Relaxed structures from a DFT study of an adlayer of CN on Co/Si-terminated CoSi2(110)

They can include metastable forms and reference structures, such as a clean host or a free molecule. Learned potentials proposed many of the starting structures, and made any amorphous part.

A slab (C6Co30N6Si60), relaxed in rev-vdW-DF2 with the first 54 atoms held:
102
Lattice="11.3475 0 0 -3.7825 10.6985 0 0 0 25" pbc="T T F"
Co 0 0 6
Si 6.935 0.446 6
Si 9.456 1.337 6
Co 5.043 1.783 6
Si 0.63 2.229 6
Si 3.152 3.12 6
Co -1.261 3.566 6
Si 5.674 4.012 6
Si 8.195 4.904 6
Co 3.783 5.349 6
Si -0.63 5.795 6
Si 1.891 6.687 6
Co -2.522 7.132 6
Si 4.413 7.578 6
Si 6.935 8.47 6
Co 2.522 8.915 6
Si -1.891 9.361 6
Si 0.63 10.253 6
Si 1.261 0.446 7.891
Co 8.195 0.892 7.891
Si 3.783 1.337 7.891
Si 6.304 2.229 7.891
Co 1.891 2.675 7.891
Si 8.826 3.12 7.891
Si 0 4.012 7.891
Co 6.935 4.458 7.891
Si 2.522 4.904 7.891
Si 5.043 5.795 7.891
Co 0.63 6.241 7.891
Si 7.565 6.687 7.891
Si -1.261 7.578 7.891
Co 5.674 8.024 7.891
Si 1.261 8.47 7.891
Si 3.782 9.361 7.891
Co -0.63 9.807 7.891
Si 6.304 10.253 7.891
Co 0 0 9.783
Si 6.935 0.446 9.783
Si 9.456 1.337 9.783
Co 5.043 1.783 9.783
Si 0.63 2.229 9.783
Si 3.152 3.12 9.783
Co -1.261 3.566 9.783
Si 5.674 4.012 9.783
Si 8.195 4.904 9.783
Co 3.783 5.349 9.783
Si -0.63 5.795 9.783
Si 1.891 6.687 9.783
Co -2.522 7.132 9.783
Si 4.413 7.578 9.783
Si 6.935 8.47 9.783
Co 2.522 8.915 9.783
Si -1.891 9.361 9.783
Si 0.63 10.253 9.783
Si -0.007 4.006 11.637
Si 2.523 4.902 11.623
Si 5.05 5.794 11.606
Si 7.571 6.7 11.645
Si -1.271 7.567 11.622
Si 1.263 8.493 11.642
Si 3.782 9.361 11.621
Si 1.245 0.488 11.655
Si 3.827 1.32 11.681
Si 6.288 2.252 11.677
Si 8.858 3.106 11.682
Co 6.943 4.446 11.695
Co 0.625 6.25 11.741
Co 5.649 8.024 11.688
Co -0.649 9.798 11.709
Si 6.337 10.231 11.664
Co 8.207 0.886 11.782
Co 1.918 2.684 11.792
Si 8.285 4.969 13.413
Si 6.879 0.44 13.512
Si 5.678 4.106 13.535
Co 3.821 5.341 13.471
Si 1.946 6.767 13.508
Co 8.826 7.126 13.515
Si 6.984 8.462 13.472
Co 2.519 8.899 13.492
Si -1.946 9.367 13.462
Si 0.701 10.275 13.474
Si 9.544 1.269 13.569
Co 5.098 1.754 13.65
Si 0.59 2.295 13.583
Si 3.273 3.059 13.564
Co -1.252 3.6 13.576
Si -0.605 5.707 13.576
Si 4.464 7.458 13.562
Co -3.741 10.644 13.578
C 2.233 5.352 14.741
C 4.105 8.889 14.75
C -0.914 7.155 14.751
N -1.351 8.295 14.886
N 3.665 10.018 14.91
C 0.803 0.782 14.991
C 5.854 2.688 15.007
C 9.376 2.745 15.007
N 2.715 4.251 14.958
N 8.941 1.696 15.427
N 1.277 1.809 15.423
N 6.303 3.752 15.389

A slab (C6Co30N6Si60), relaxed in rev-vdW-DF2 with the first 54 atoms held:
102
Lattice="11.3475 0 0 -3.7825 10.6985 0 0 0 25" pbc="T T F"
Co 0 0 6
Si 6.935 0.446 6
Si 9.456 1.337 6
Co 5.043 1.783 6
Si 0.63 2.229 6
Si 3.152 3.12 6
Co -1.261 3.566 6
Si 5.674 4.012 6
Si 8.195 4.904 6
Co 3.783 5.349 6
Si -0.63 5.795 6
Si 1.891 6.687 6
Co -2.522 7.132 6
Si 4.413 7.578 6
Si 6.935 8.47 6
Co 2.522 8.915 6
Si -1.891 9.361 6
Si 0.63 10.253 6
Si 1.261 0.446 7.891
Co 8.195 0.892 7.891
Si 3.783 1.337 7.891
Si 6.304 2.229 7.891
Co 1.891 2.675 7.891
Si 8.826 3.12 7.891
Si 0 4.012 7.891
Co 6.935 4.458 7.891
Si 2.522 4.904 7.891
Si 5.043 5.795 7.891
Co 0.63 6.241 7.891
Si 7.565 6.687 7.891
Si -1.261 7.578 7.891
Co 5.674 8.024 7.891
Si 1.261 8.47 7.891
Si 3.782 9.361 7.891
Co -0.63 9.807 7.891
Si 6.304 10.253 7.891
Co 0 0 9.783
Si 6.935 0.446 9.783
Si 9.456 1.337 9.783
Co 5.043 1.783 9.783
Si 0.63 2.229 9.783
Si 3.152 3.12 9.783
Co -1.261 3.566 9.783
Si 5.674 4.012 9.783
Si 8.195 4.904 9.783
Co 3.783 5.349 9.783
Si -0.63 5.795 9.783
Si 1.891 6.687 9.783
Co -2.522 7.132 9.783
Si 4.413 7.578 9.783
Si 6.935 8.47 9.783
Co 2.522 8.915 9.783
Si -1.891 9.361 9.783
Si 0.63 10.253 9.783
Si 6.268 2.236 11.647
Co 1.895 2.681 11.58
Si 8.865 3.107 11.65
Si -1.274 7.608 11.638
Si 1.273 8.444 11.638
Si 1.245 0.464 11.673
Co 8.177 0.889 11.734
Si 3.778 1.341 11.673
Si 0.002 4.008 11.673
Co 6.95 4.458 11.737
Si 2.552 4.892 11.691
Si 5.013 5.786 11.692
Co 0.619 6.221 11.705
Si 7.591 6.656 11.666
Si 3.759 9.395 11.667
Co -0.619 9.823 11.71
Si 6.327 10.258 11.687
Co 5.677 8.023 11.772
Si 5.599 3.892 13.432
Si 1.938 6.711 13.449
Si 9.526 1.435 13.453
Si 0.731 2.229 13.543
Si 3.056 3.122 13.544
Si 8.285 4.807 13.546
Si -0.672 5.907 13.547
Si 4.348 7.551 13.495
Si 6.982 8.479 13.543
Si -1.965 9.362 13.472
Co 0.005 0.095 13.596
Si 6.851 0.551 13.556
Co 4.953 1.782 13.574
Co -1.174 3.557 13.576
Co 3.771 5.258 13.609
Co -2.526 7.183 13.555
Co 2.534 8.873 13.566
Si 0.665 10.126 13.556
C 8.05 6.296 14.943
C 4.159 0.906 14.959
C -0.378 4.437 14.958
C 3.295 9.765 14.958
C 6.826 9.915 14.996
C 4.567 6.557 15.051
N 7.582 5.248 15.339
N 7.534 0.117 15.361
N 0.084 5.487 15.357
N 6.371 8.86 15.384
N -0.085 10.559 15.368
N 4.387 5.607 15.743

A slab (C8Co30N8Si60), relaxed in rev-vdW-DF2 with the first 54 atoms held:
106
Lattice="11.3475 0 0 -3.7825 10.6985 0 0 0 25" pbc="T T F"
Co 0 0 6
Si 6.935 0.446 6
Si 9.456 1.337 6
Co 5.043 1.783 6
Si 0.63 2.229 6
Si 3.152 3.12 6
Co -1.261 3.566 6
Si 5.674 4.012 6
Si 8.195 4.904 6
Co 3.783 5.349 6
Si -0.63 5.795 6
Si 1.891 6.687 6
Co -2.522 7.132 6
Si 4.413 7.578 6
Si 6.935 8.47 6
Co 2.522 8.915 6
Si -1.891 9.361 6
Si 0.63 10.253 6
Si 1.261 0.446 7.891
Co 8.195 0.892 7.891
Si 3.783 1.337 7.891
Si 6.304 2.229 7.891
Co 1.891 2.675 7.891
Si 8.826 3.12 7.891
Si 0 4.012 7.891
Co 6.935 4.458 7.891
Si 2.522 4.904 7.891
Si 5.043 5.795 7.891
Co 0.63 6.241 7.891
Si 7.565 6.687 7.891
Si -1.261 7.578 7.891
Co 5.674 8.024 7.891
Si 1.261 8.47 7.891
Si 3.782 9.361 7.891
Co -0.63 9.807 7.891
Si 6.304 10.253 7.891
Co 0 0 9.783
Si 6.935 0.446 9.783
Si 9.456 1.337 9.783
Co 5.043 1.783 9.783
Si 0.63 2.229 9.783
Si 3.152 3.12 9.783
Co -1.261 3.566 9.783
Si 5.674 4.012 9.783
Si 8.195 4.904 9.783
Co 3.783 5.349 9.783
Si -0.63 5.795 9.783
Si 1.891 6.687 9.783
Co -2.522 7.132 9.783
Si 4.413 7.578 9.783
Si 6.935 8.47 9.783
Co 2.522 8.915 9.783
Si -1.891 9.361 9.783
Si 0.63 10.253 9.783
Si -0.02 4.009 11.641
Si 2.51 4.904 11.607
Si 5.037 5.798 11.606
Si 7.573 6.685 11.624
Si -1.27 7.58 11.624
Si 1.267 8.466 11.606
Si 3.794 9.36 11.607
Si 6.324 10.256 11.64
Si 1.231 0.481 11.658
Si 3.809 1.334 11.673
Si 6.277 2.232 11.673
Si 8.855 3.086 11.658
Co 6.933 4.442 11.738
Co 0.628 6.246 11.738
Co 5.676 8.019 11.738
Co -0.63 9.823 11.738
Co 8.182 0.887 11.794
Co 1.905 2.679 11.794
Si 5.563 4.01 13.42
Si 8.28 4.897 13.442
Si -1.976 9.368 13.443
Si 0.74 10.255 13.42
Co 3.786 5.337 13.462
Si -0.611 5.705 13.546
Si 1.921 6.796 13.508
Co -2.522 7.133 13.495
Si 4.383 7.469 13.508
Si 6.914 8.56 13.546
Co 2.517 8.928 13.462
Si 6.883 0.478 13.559
Si 9.525 1.264 13.579
Si 0.56 2.303 13.579
Si 3.203 3.088 13.558
Co 10.062 3.604 13.581
Co -3.758 10.661 13.582
Co 5.043 1.783 13.811
C 2.193 5.375 14.746
C 7.133 7.083 14.728
C -0.83 7.182 14.728
C 4.11 8.89 14.746
N 7.637 5.976 14.833
N -1.335 8.289 14.834
N 2.673 4.269 14.94
N 3.631 9.996 14.94
C 0.726 0.828 15.011
C 9.358 2.739 15.01
C 4.183 0.72 15.104
C 5.902 2.848 15.105
N 8.923 1.688 15.427
N 1.161 1.879 15.428
N 3.725 0.025 15.945
N 6.358 3.542 15.948

A slab (C8Co30N8Si60), relaxed in rev-vdW-DF2 with the first 54 atoms held:
106
Lattice="11.3475 0 0 -3.7825 10.6985 0 0 0 25" pbc="T T F"
Co 0 0 6
Si 6.935 0.446 6
Si 9.456 1.337 6
Co 5.043 1.783 6
Si 0.63 2.229 6
Si 3.152 3.12 6
Co -1.261 3.566 6
Si 5.674 4.012 6
Si 8.195 4.904 6
Co 3.783 5.349 6
Si -0.63 5.795 6
Si 1.891 6.687 6
Co -2.522 7.132 6
Si 4.413 7.578 6
Si 6.935 8.47 6
Co 2.522 8.915 6
Si -1.891 9.361 6
Si 0.63 10.253 6
Si 1.261 0.446 7.891
Co 8.195 0.892 7.891
Si 3.783 1.337 7.891
Si 6.304 2.229 7.891
Co 1.891 2.675 7.891
Si 8.826 3.12 7.891
Si 0 4.012 7.891
Co 6.935 4.458 7.891
Si 2.522 4.904 7.891
Si 5.043 5.795 7.891
Co 0.63 6.241 7.891
Si 7.565 6.687 7.891
Si -1.261 7.578 7.891
Co 5.674 8.024 7.891
Si 1.261 8.47 7.891
Si 3.782 9.361 7.891
Co -0.63 9.807 7.891
Si 6.304 10.253 7.891
Co 0 0 9.783
Si 6.935 0.446 9.783
Si 9.456 1.337 9.783
Co 5.043 1.783 9.783
Si 0.63 2.229 9.783
Si 3.152 3.12 9.783
Co -1.261 3.566 9.783
Si 5.674 4.012 9.783
Si 8.195 4.904 9.783
Co 3.783 5.349 9.783
Si -0.63 5.795 9.783
Si 1.891 6.687 9.783
Co -2.522 7.132 9.783
Si 4.413 7.578 9.783
Si 6.935 8.47 9.783
Co 2.522 8.915 9.783
Si -1.891 9.361 9.783
Si 0.63 10.253 9.783
Si 3.778 1.314 11.639
Si 6.283 2.228 11.631
Si 8.837 3.08 11.647
Si -0.037 4.014 11.644
Si 7.583 6.696 11.631
Si -1.244 7.566 11.604
Si 1.267 8.491 11.624
Si 3.774 9.347 11.645
Si 6.32 10.232 11.632
Si 1.228 0.489 11.661
Co 8.197 0.874 11.711
Si 2.557 4.948 11.659
Si 5.026 5.77 11.688
Co 5.677 8 11.744
Co -0.649 9.811 11.738
Co 1.876 2.709 11.762
Co 6.925 4.461 11.751
Co 0.66 6.239 11.755
Si 6.778 0.512 13.399
Si 8.305 4.888 13.423
Si -1.986 9.34 13.437
Si 0.53 2.247 13.543
Si 3.203 3.158 13.453
Si 5.635 3.954 13.51
Co -2.447 7.09 13.463
Si 4.335 7.626 13.487
Co 2.478 9.024 13.542
Si 9.483 1.205 13.551
Co 4.971 1.845 13.551
Co 10.033 3.542 13.58
Co 3.772 5.467 13.644
Si -0.573 5.638 13.566
Si 1.861 6.881 13.569
Si 6.909 8.525 13.575
Si 0.625 10.233 13.575
Co 7.575 10.625 13.57
N 2.479 4.241 14.735
C 1.96 5.346 14.732
C 7.285 7.091 14.716
C -0.751 7.162 14.713
N -1.326 8.237 14.799
N 7.756 5.976 14.864
C 3.679 8.96 14.903
C 0.706 0.801 14.997
C 4.273 1 14.995
C 9.225 2.674 14.961
C 5.294 4.921 15.056
N 4.752 8.53 15.269
N 8.713 1.644 15.353
N 1.141 1.852 15.408
N 0.035 10.671 15.444
N 4.732 5.605 15.843

A slab (C8Co30N8Si60), relaxed in rev-vdW-DF2 with the first 54 atoms held:
106
Lattice="11.3475 0 0 -3.7825 10.6985 0 0 0 25" pbc="T T F"
Co 0 0 6
Si 6.935 0.446 6
Si 9.456 1.337 6
Co 5.043 1.783 6
Si 0.63 2.229 6
Si 3.152 3.12 6
Co -1.261 3.566 6
Si 5.674 4.012 6
Si 8.195 4.904 6
Co 3.783 5.349 6
Si -0.63 5.795 6
Si 1.891 6.687 6
Co -2.522 7.132 6
Si 4.413 7.578 6
Si 6.935 8.47 6
Co 2.522 8.915 6
Si -1.891 9.361 6
Si 0.63 10.253 6
Si 1.261 0.446 7.891
Co 8.195 0.892 7.891
Si 3.783 1.337 7.891
Si 6.304 2.229 7.891
Co 1.891 2.675 7.891
Si 8.826 3.12 7.891
Si 0 4.012 7.891
Co 6.935 4.458 7.891
Si 2.522 4.904 7.891
Si 5.043 5.795 7.891
Co 0.63 6.241 7.891
Si 7.565 6.687 7.891
Si -1.261 7.578 7.891
Co 5.674 8.024 7.891
Si 1.261 8.47 7.891
Si 3.782 9.361 7.891
Co -0.63 9.807 7.891
Si 6.304 10.253 7.891
Co 0 0 9.783
Si 6.935 0.446 9.783
Si 9.456 1.337 9.783
Co 5.043 1.783 9.783
Si 0.63 2.229 9.783
Si 3.152 3.12 9.783
Co -1.261 3.566 9.783
Si 5.674 4.012 9.783
Si 8.195 4.904 9.783
Co 3.783 5.349 9.783
Si -0.63 5.795 9.783
Si 1.891 6.687 9.783
Co -2.522 7.132 9.783
Si 4.413 7.578 9.783
Si 6.935 8.47 9.783
Co 2.522 8.915 9.783
Si -1.891 9.361 9.783
Si 0.63 10.253 9.783
Si 3.785 1.308 11.641
Si -0.028 4.013 11.64
Si 2.509 4.906 11.601
Si 5.051 5.779 11.643
Si 7.574 6.691 11.618
Si -1.269 7.573 11.618
Si 1.259 8.474 11.613
Si 3.795 9.367 11.607
Si 6.327 10.256 11.641
Si 1.227 0.487 11.664
Si 6.278 2.24 11.674
Si 8.846 3.081 11.654
Co 0.632 6.244 11.744
Co 5.684 8.02 11.726
Co -0.648 9.804 11.743
Co 8.196 0.877 11.777
Co 1.889 2.693 11.784
Co 6.938 4.454 11.75
Si 8.292 4.911 13.423
Si -1.99 9.37 13.446
Si 6.831 0.503 13.533
Si 3.239 3.13 13.505
Si 5.601 3.988 13.541
Co 3.757 5.381 13.451
Si -0.608 5.706 13.549
Si 1.903 6.815 13.527
Co -2.518 7.139 13.476
Si 4.366 7.506 13.477
Si 6.906 8.564 13.545
Co 2.511 8.929 13.454
Si 0.677 10.186 13.522
Si 9.509 1.276 13.576
Co 4.982 1.772 13.554
Si 0.559 2.298 13.573
Co 10.063 3.608 13.576
Co 7.574 10.664 13.592
C 7.145 7.094 14.725
C -0.845 7.177 14.737
C 4.101 8.917 14.727
C 2.183 5.375 14.752
N 7.684 6.003 14.822
N -1.38 8.268 14.841
N 2.674 4.265 14.898
N 3.6 10.011 14.941
C 0.738 0.828 15.009
C 4.328 0.907 15.004
C 9.3 2.769 14.991
N 8.817 1.74 15.407
N 1.197 1.872 15.416
C 5.933 4.033 15.37
N 0.164 10.535 15.425
N 6.021 4.003 16.535

A slab (C8Co30N8Si60), relaxed in rev-vdW-DF2 with the first 54 atoms held:
106
Lattice="11.3475 0 0 -3.7825 10.6985 0 0 0 25" pbc="T T F"
Co 0 0 6
Si 6.935 0.446 6
Si 9.456 1.337 6
Co 5.043 1.783 6
Si 0.63 2.229 6
Si 3.152 3.12 6
Co -1.261 3.566 6
Si 5.674 4.012 6
Si 8.195 4.904 6
Co 3.783 5.349 6
Si -0.63 5.795 6
Si 1.891 6.687 6
Co -2.522 7.132 6
Si 4.413 7.578 6
Si 6.935 8.47 6
Co 2.522 8.915 6
Si -1.891 9.361 6
Si 0.63 10.253 6
Si 1.261 0.446 7.891
Co 8.195 0.892 7.891
Si 3.783 1.337 7.891
Si 6.304 2.229 7.891
Co 1.891 2.675 7.891
Si 8.826 3.12 7.891
Si 0 4.012 7.891
Co 6.935 4.458 7.891
Si 2.522 4.904 7.891
Si 5.043 5.795 7.891
Co 0.63 6.241 7.891
Si 7.565 6.687 7.891
Si -1.261 7.578 7.891
Co 5.674 8.024 7.891
Si 1.261 8.47 7.891
Si 3.782 9.361 7.891
Co -0.63 9.807 7.891
Si 6.304 10.253 7.891
Co 0 0 9.783
Si 6.935 0.446 9.783
Si 9.456 1.337 9.783
Co 5.043 1.783 9.783
Si 0.63 2.229 9.783
Si 3.152 3.12 9.783
Co -1.261 3.566 9.783
Si 5.674 4.012 9.783
Si 8.195 4.904 9.783
Co 3.783 5.349 9.783
Si -0.63 5.795 9.783
Si 1.891 6.687 9.783
Co -2.522 7.132 9.783
Si 4.413 7.578 9.783
Si 6.935 8.47 9.783
Co 2.522 8.915 9.783
Si -1.891 9.361 9.783
Si 0.63 10.253 9.783
Si 3.778 1.312 11.64
Si 6.278 2.231 11.633
Si 8.839 3.082 11.65
Si -0.034 4.021 11.64
Si 7.589 6.687 11.627
Si -1.25 7.57 11.608
Si 1.284 8.5 11.637
Si 3.784 9.35 11.633
Si 6.318 10.236 11.629
Si 1.23 0.482 11.663
Co 8.193 0.875 11.731
Si 2.547 4.943 11.654
Si 5.027 5.756 11.679
Co 5.684 7.987 11.726
Co -0.636 9.807 11.749
Co 1.872 2.703 11.757
Co 6.924 4.459 11.757
Co 0.654 6.25 11.75
Si 6.764 0.541 13.416
Si 8.3 4.895 13.429
Si 4.319 7.59 13.423
Si -1.982 9.352 13.443
Si 0.524 2.247 13.536
Si 3.193 3.152 13.452
Si 5.631 3.95 13.518
Co -2.467 7.104 13.476
Si 6.921 8.522 13.539
Co 2.519 9.018 13.525
Si 9.477 1.213 13.574
Co 4.96 1.849 13.56
Co 10.042 3.563 13.572
Co 3.758 5.45 13.632
Si -0.578 5.656 13.558
Si 1.859 6.876 13.553
Si 0.654 10.221 13.579
Co 7.565 10.626 13.576
N 2.47 4.237 14.734
C 1.935 5.335 14.716
C 7.254 7.1 14.724
C -0.756 7.174 14.712
N -1.337 8.245 14.809
N 7.743 5.988 14.865
C 4.086 8.683 14.923
C 0.705 0.804 14.996
C 4.261 0.99 14.992
C 9.253 2.711 14.969
C 5.28 4.947 15.046
N 8.748 1.683 15.373
N 1.144 1.855 15.405
N 0.043 10.651 15.437
N 3.501 9.525 15.532
N 4.719 5.703 15.767

A slab (C10Co30N10Si60), relaxed in rev-vdW-DF2 with the first 54 atoms held:
110
Lattice="11.3475 0 0 -3.7825 10.6985 0 0 0 25" pbc="T T F"
Co 0 0 6
Si 6.935 0.446 6
Si 9.456 1.337 6
Co 5.043 1.783 6
Si 0.63 2.229 6
Si 3.152 3.12 6
Co -1.261 3.566 6
Si 5.674 4.012 6
Si 8.195 4.904 6
Co 3.783 5.349 6
Si -0.63 5.795 6
Si 1.891 6.687 6
Co -2.522 7.132 6
Si 4.413 7.578 6
Si 6.935 8.47 6
Co 2.522 8.915 6
Si -1.891 9.361 6
Si 0.63 10.253 6
Si 1.261 0.446 7.891
Co 8.195 0.892 7.891
Si 3.783 1.337 7.891
Si 6.304 2.229 7.891
Co 1.891 2.675 7.891
Si 8.826 3.12 7.891
Si 0 4.012 7.891
Co 6.935 4.458 7.891
Si 2.522 4.904 7.891
Si 5.043 5.795 7.891
Co 0.63 6.241 7.891
Si 7.565 6.687 7.891
Si -1.261 7.578 7.891
Co 5.674 8.024 7.891
Si 1.261 8.47 7.891
Si 3.782 9.361 7.891
Co -0.63 9.807 7.891
Si 6.304 10.253 7.891
Co 0 0 9.783
Si 6.935 0.446 9.783
Si 9.456 1.337 9.783
Co 5.043 1.783 9.783
Si 0.63 2.229 9.783
Si 3.152 3.12 9.783
Co -1.261 3.566 9.783
Si 5.674 4.012 9.783
Si 8.195 4.904 9.783
Co 3.783 5.349 9.783
Si -0.63 5.795 9.783
Si 1.891 6.687 9.783
Co -2.522 7.132 9.783
Si 4.413 7.578 9.783
Si 6.935 8.47 9.783
Co 2.522 8.915 9.783
Si -1.891 9.361 9.783
Si 0.63 10.253 9.783
Si 1.25 0.476 11.642
Si 8.838 3.079 11.64
Si -0.002 4.007 11.624
Si 5.021 5.808 11.622
Si 7.553 6.694 11.596
Si -1.25 7.572 11.605
Si 1.281 8.466 11.635
Si 6.309 10.25 11.624
Si 3.821 1.315 11.665
Si 6.277 2.251 11.658
Co 6.906 4.462 11.727
Si 2.565 4.919 11.657
Co 5.634 8.017 11.748
Si 3.734 9.351 11.663
Co 8.155 0.873 11.781
Co 1.938 2.684 11.778
Co 0.668 6.248 11.755
Co -0.591 9.814 11.765
Si 8.291 4.88 13.414
Co 8.818 7.104 13.426
Si -1.988 9.34 13.424
Si 6.844 0.462 13.512
Si 9.535 1.265 13.541
Si 0.561 2.271 13.533
Si 3.246 3.131 13.482
Co 10.067 3.585 13.537
Si 5.62 4.055 13.451
Si -0.619 5.678 13.526
Si 1.908 6.725 13.518
Si 4.39 7.558 13.507
Si 6.926 8.551 13.524
Si 0.668 10.251 13.538
Co -3.757 10.646 13.538
Co 3.884 5.427 13.681
Co 2.421 8.863 13.674
Co 5.098 1.867 13.786
C 2.034 5.259 14.739
C -0.905 7.113 14.704
C 7.188 7.098 14.692
C 4.264 9.006 14.743
N 2.564 4.173 14.841
N 7.655 5.977 14.79
N -1.404 8.22 14.796
N 3.749 10.095 14.868
C 0.693 0.814 14.982
C 4.105 0.947 14.99
C 9.425 2.715 14.994
C 6.097 2.863 15.044
C 1.652 8.157 15.248
C 4.638 6.104 15.268
N -0.191 10.62 15.348
N 9.032 1.654 15.418
N 1.117 1.867 15.399
N 6.604 3.47 15.922
N 1.366 7.819 16.336
N 4.916 6.449 16.356

A slab (C10Co30N10Si60), relaxed in rev-vdW-DF2 with the first 54 atoms held:
110
Lattice="11.3475 0 0 -3.7825 10.6985 0 0 0 25" pbc="T T F"
Co 0 0 6
Si 6.935 0.446 6
Si 9.456 1.337 6
Co 5.043 1.783 6
Si 0.63 2.229 6
Si 3.152 3.12 6
Co -1.261 3.566 6
Si 5.674 4.012 6
Si 8.195 4.904 6
Co 3.783 5.349 6
Si -0.63 5.795 6
Si 1.891 6.687 6
Co -2.522 7.132 6
Si 4.413 7.578 6
Si 6.935 8.47 6
Co 2.522 8.915 6
Si -1.891 9.361 6
Si 0.63 10.253 6
Si 1.261 0.446 7.891
Co 8.195 0.892 7.891
Si 3.783 1.337 7.891
Si 6.304 2.229 7.891
Co 1.891 2.675 7.891
Si 8.826 3.12 7.891
Si 0 4.012 7.891
Co 6.935 4.458 7.891
Si 2.522 4.904 7.891
Si 5.043 5.795 7.891
Co 0.63 6.241 7.891
Si 7.565 6.687 7.891
Si -1.261 7.578 7.891
Co 5.674 8.024 7.891
Si 1.261 8.47 7.891
Si 3.782 9.361 7.891
Co -0.63 9.807 7.891
Si 6.304 10.253 7.891
Co 0 0 9.783
Si 6.935 0.446 9.783
Si 9.456 1.337 9.783
Co 5.043 1.783 9.783
Si 0.63 2.229 9.783
Si 3.152 3.12 9.783
Co -1.261 3.566 9.783
Si 5.674 4.012 9.783
Si 8.195 4.904 9.783
Co 3.783 5.349 9.783
Si -0.63 5.795 9.783
Si 1.891 6.687 9.783
Co -2.522 7.132 9.783
Si 4.413 7.578 9.783
Si 6.935 8.47 9.783
Co 2.522 8.915 9.783
Si -1.891 9.361 9.783
Si 0.63 10.253 9.783
Si 8.823 3.094 11.58
Si 0.003 4.001 11.618
Co 6.909 4.434 11.649
Si 2.519 4.934 11.648
Si 7.551 6.655 11.63
Si 1.247 8.486 11.594
Si 3.768 9.348 11.615
Si 1.231 0.49 11.68
Co 8.223 0.866 11.717
Si 3.828 1.35 11.68
Si 6.314 2.205 11.664
Si 5.002 5.802 11.699
Co 0.589 6.258 11.731
Si -1.324 7.561 11.667
Si 6.346 10.255 11.65
Co 1.943 2.694 11.847
Co 5.673 8.02 11.753
Co -0.676 9.804 11.778
Si 8.303 4.84 13.293
Si 6.919 0.354 13.44
Si 9.465 1.444 13.483
Si 0.513 2.282 13.505
Co 10.067 3.582 13.546
Si 5.577 4.079 13.478
Si -0.657 5.699 13.496
Si 1.854 6.851 13.477
Si 4.278 7.628 13.459
Si 6.944 8.469 13.482
Co 2.482 8.945 13.534
Si -1.999 9.277 13.475
Si 0.717 10.208 13.469
Co 5.132 1.863 13.617
Co 3.708 5.377 13.61
Co -3.735 10.665 13.638
Si 3.165 3.143 13.674
Co 8.659 7.051 13.693
C 1.951 5.446 14.707
C -0.89 7.098 14.742
C 5.776 10.685 14.694
C 3.872 0.692 14.755
C 6.681 5.016 14.752
N 7.535 5.872 14.824
N 6.195 9.55 14.824
C 6.808 1.456 14.935
N 3.471 1.823 14.943
N 2.34 4.309 14.903
N -1.331 8.225 14.894
C 0.859 1.332 15.069
C 4.622 6.835 15.105
C -1.206 3.817 15.399
C 2.505 9.097 15.397
N 6.412 2.35 15.604
N 0.973 0.353 15.727
N 4.676 6.161 16.069
N -1.158 4.036 16.551
N 2.485 9.245 16.561

A slab (C10Co30N10Si60), relaxed in rev-vdW-DF2 with the first 54 atoms held:
110
Lattice="11.3475 0 0 -3.7825 10.6985 0 0 0 25" pbc="T T F"
Co 0 0 6
Si 6.935 0.446 6
Si 9.456 1.337 6
Co 5.043 1.783 6
Si 0.63 2.229 6
Si 3.152 3.12 6
Co -1.261 3.566 6
Si 5.674 4.012 6
Si 8.195 4.904 6
Co 3.783 5.349 6
Si -0.63 5.795 6
Si 1.891 6.687 6
Co -2.522 7.132 6
Si 4.413 7.578 6
Si 6.935 8.47 6
Co 2.522 8.915 6
Si -1.891 9.361 6
Si 0.63 10.253 6
Si 1.261 0.446 7.891
Co 8.195 0.892 7.891
Si 3.783 1.337 7.891
Si 6.304 2.229 7.891
Co 1.891 2.675 7.891
Si 8.826 3.12 7.891
Si 0 4.012 7.891
Co 6.935 4.458 7.891
Si 2.522 4.904 7.891
Si 5.043 5.795 7.891
Co 0.63 6.241 7.891
Si 7.565 6.687 7.891
Si -1.261 7.578 7.891
Co 5.674 8.024 7.891
Si 1.261 8.47 7.891
Si 3.782 9.361 7.891
Co -0.63 9.807 7.891
Si 6.304 10.253 7.891
Co 0 0 9.783
Si 6.935 0.446 9.783
Si 9.456 1.337 9.783
Co 5.043 1.783 9.783
Si 0.63 2.229 9.783
Si 3.152 3.12 9.783
Co -1.261 3.566 9.783
Si 5.674 4.012 9.783
Si 8.195 4.904 9.783
Co 3.783 5.349 9.783
Si -0.63 5.795 9.783
Si 1.891 6.687 9.783
Co -2.522 7.132 9.783
Si 4.413 7.578 9.783
Si 6.935 8.47 9.783
Co 2.522 8.915 9.783
Si -1.891 9.361 9.783
Si 0.63 10.253 9.783
Si 3.76 1.287 11.587
Si -0.001 3.996 11.605
Si 5.054 5.814 11.642
Si 7.569 6.641 11.643
Si -1.27 7.564 11.605
Si 1.266 8.485 11.616
Si 3.759 9.387 11.635
Si 1.242 0.463 11.661
Si 6.271 2.2 11.713
Si 8.839 3.138 11.66
Co 6.924 4.434 11.715
Si 2.554 4.932 11.661
Co 0.618 6.229 11.742
Co 5.681 8.049 11.713
Si 6.336 10.269 11.659
Co 8.195 0.896 11.764
Co 1.905 2.69 11.79
Co -0.648 9.786 11.781
Si 4.314 7.646 13.396
Si 6.808 0.431 13.535
Si 9.481 1.43 13.527
Co 4.828 1.792 13.501
Si 0.576 2.226 13.528
Si 3.185 3.225 13.53
Co -1.173 3.553 13.549
Si 5.555 3.941 13.459
Si 8.302 4.879 13.5
Si -0.664 5.686 13.5
Si 1.896 6.796 13.479
Co 8.825 7.087 13.482
Si 7 8.381 13.48
Co 2.506 8.895 13.539
Si -1.95 9.306 13.501
Co 3.861 5.464 13.598
Si 0.687 10.17 13.581
Co -3.69 10.637 13.641
C 5.865 10.643 14.687
C 2.112 5.43 14.764
C -0.903 7.067 14.774
N 6.253 9.498 14.807
C 6.667 4.215 14.947
N 2.584 4.318 14.896
C 4.878 6.376 14.918
N -1.395 8.175 14.895
C 0.986 0.836 14.951
C 4.181 0.926 14.97
C 7.146 1.122 15.229
C -0.771 3.974 15.327
N 7.696 4.669 15.344
N 1.422 1.87 15.375
C 2.508 8.667 15.391
N 0.047 10.57 15.439
N 5.527 6.912 15.749
N 7.307 1.588 16.29
N -0.487 4.319 16.414
N 2.49 8.44 16.543
